Relaxed surfaces of La2YMgO5Cl (Pcca)

Miller indices refer to the conventional cell with roughly a = 5.6 Å, b = 18.9 Å, c = 5.6 Å. A slab's termination, or an adsorbate's site, needn't be the most stable one. Unless it was free, the lattice is the bulk crystal's, which may come from another functional.

A (010) slab (4 Cl, 8 La, 4 Mg, 20 O and 4 Y atoms), relaxed in r2SCAN+rVV10:
40
Lattice="5.6669 0 0 0 5.6677 0 0 0 32.8286" pbc="T T F"
Cl 2.833 1.417 7.753
Cl 0 4.251 7.753
La 0 1.417 9.177
La 2.833 4.251 9.177
O 4.229 0.022 10.442
O 1.438 2.812 10.442
O 4.272 2.856 10.442
O 1.395 5.646 10.442
Y 2.833 1.417 11.547
Y 0 4.251 11.547
Mg 0 1.417 13.201
Mg 2.833 4.251 13.201
O 1.606 0.19 13.253
O 4.061 2.644 13.253
O 1.228 3.024 13.253
O 4.439 5.478 13.253
La 2.833 1.417 15.137
La 0 4.251 15.137
O 4.25 0.044 16.414
O 1.417 2.79 16.414
O 4.25 2.878 16.414
O 1.417 5.624 16.414
La 0 1.417 17.692
La 2.833 4.251 17.692
O 1.228 0.19 19.576
Mg 2.833 1.417 19.628
O 4.439 2.644 19.576
O 1.606 3.024 19.576
Mg 0 4.251 19.628
O 4.061 5.478 19.576
Y 0 1.417 21.281
Y 2.833 4.251 21.281
O 4.272 0.022 22.387
O 1.395 2.812 22.387
O 4.229 2.856 22.387
O 1.438 5.646 22.387
La 2.833 1.417 23.652
La 0 4.251 23.652
Cl 0 1.417 25.075
Cl 2.833 4.251 25.075

A (121) slab (12 Cl, 24 La, 12 Mg, 60 O and 12 Y atoms), relaxed in r2SCAN+rVV10 with the first 42 atoms held:
120
Lattice="8.0148 0 0 -0.0012 20.6734 0 0 0 26.6112" pbc="T T F"
O 3.005 18.82 11.403
O 5.007 4.961 11.514
Mg 3.005 4.905 11.782
Mg 7.012 4.905 11.782
O 1.032 15.554 11.913
O 4.977 15.554 11.913
O 1.002 4.753 12.008
Cl 1.001 10.641 12.02
Cl 5.008 10.641 12.02
Y 3.004 16.575 12.342
Y 7.012 16.575 12.342
O 2.974 1.177 12.354
O 7.043 1.153 12.411
O 1.001 7.462 12.823
La 1.001 2.343 12.878
La 5.009 2.343 12.878
O 5.009 7.437 12.88
O 0.732 18.147 13.002
O 5.276 18.146 13.004
La 3.005 8.617 13.342
La 7.012 8.617 13.342
La 1.001 13.61 13.269
La 5.008 13.61 13.269
O 3.273 4.08 13.609
O 6.744 4.081 13.607
O 7.012 14.79 13.731
La 3.004 19.884 13.734
La 7.012 19.884 13.734
O 3.005 14.765 13.789
O 4.978 0.4 14.201
O 1.033 0.376 14.258
Y 1.001 5.652 14.269
Y 5.009 5.652 14.269
Cl 3.005 11.586 14.591
Cl 7.012 11.586 14.591
O 3.003 17.474 14.603
O 2.974 6.673 14.698
O 7.044 6.673 14.699
Mg 1.001 17.322 14.83
Mg 5.008 17.322 14.83
O 7.013 17.266 15.097
O 1.001 3.407 15.208
O 1.003 6.147 7.87
O 5.012 6.259 8.226
Mg 2.96 6.376 8.156
Mg 7.063 6.398 8.157
Cl 1.004 12.324 8.286
Cl 5 12.349 8.278
O 0.984 17.15 8.436
O 5.02 17.141 8.428
O 7.001 2.89 8.644
O 3.029 2.962 8.696
Y 7.006 17.987 8.9
Y 3.007 18.162 9.004
La 0.993 4.004 9.163
La 5.032 3.976 9.208
O 0.996 9.107 9.195
O 5.004 9.164 9.183
O 1.291 19.847 9.443
O 4.703 19.828 9.435
La 7.001 10.245 9.633
La 3.008 10.25 9.626
La 1.022 15.124 9.591
La 4.985 15.121 9.59
La 3.002 0.913 9.939
La 7.032 0.924 9.959
O 7.239 5.74 9.992
O 2.782 5.785 10.011
O 7.01 16.181 10.085
O 3.003 16.255 10.076
O 0.945 2.057 10.52
Y 4.995 7.315 10.546
O 5.075 2.027 10.567
Y 1.006 7.332 10.568
Cl 3.003 13.135 10.943
Cl 7.011 13.133 10.94
O 7.009 18.927 10.91
O 6.976 8.334 11.003
O 3.034 8.356 11.011
Mg 0.993 18.99 11.2
Mg 5.014 18.991 11.2
Mg 3.013 3.237 15.411
Mg 7.006 3.236 15.411
O 0.971 13.871 15.6
O 5.044 13.893 15.608
O 5.011 3.3 15.702
Cl 1.002 9.092 15.668
Cl 5.009 9.094 15.672
Y 3 14.895 16.043
O 6.945 20.2 16.044
Y 7.025 14.912 16.065
O 3.061 20.17 16.091
O 1.002 5.972 16.535
O 5.01 6.046 16.526
O 1.224 16.442 16.601
O 4.781 16.487 16.619
La 1.004 0.64 16.672
La 4.989 0.63 16.652
La 2.984 7.103 17.02
La 7.036 7.106 17.021
La 0.997 11.977 16.985
La 5.019 11.982 16.978
O 2.714 2.38 17.168
O 7.318 2.399 17.176
O 3.009 13.12 17.417
O 7.017 13.063 17.428
La 3.013 18.223 17.448
La 6.989 18.251 17.403
Y 0.998 4.065 17.608
Y 5.014 4.24 17.711
O 0.976 19.265 17.915
O 5.019 19.337 17.967
O 3.021 5.077 18.175
O 7.001 5.086 18.183
Cl 3.002 9.903 18.326
Cl 7.021 9.878 18.333
O 7.008 15.968 18.385
Mg 4.958 15.829 18.454
Mg 1.045 15.851 18.455
O 3.003 16.08 18.741
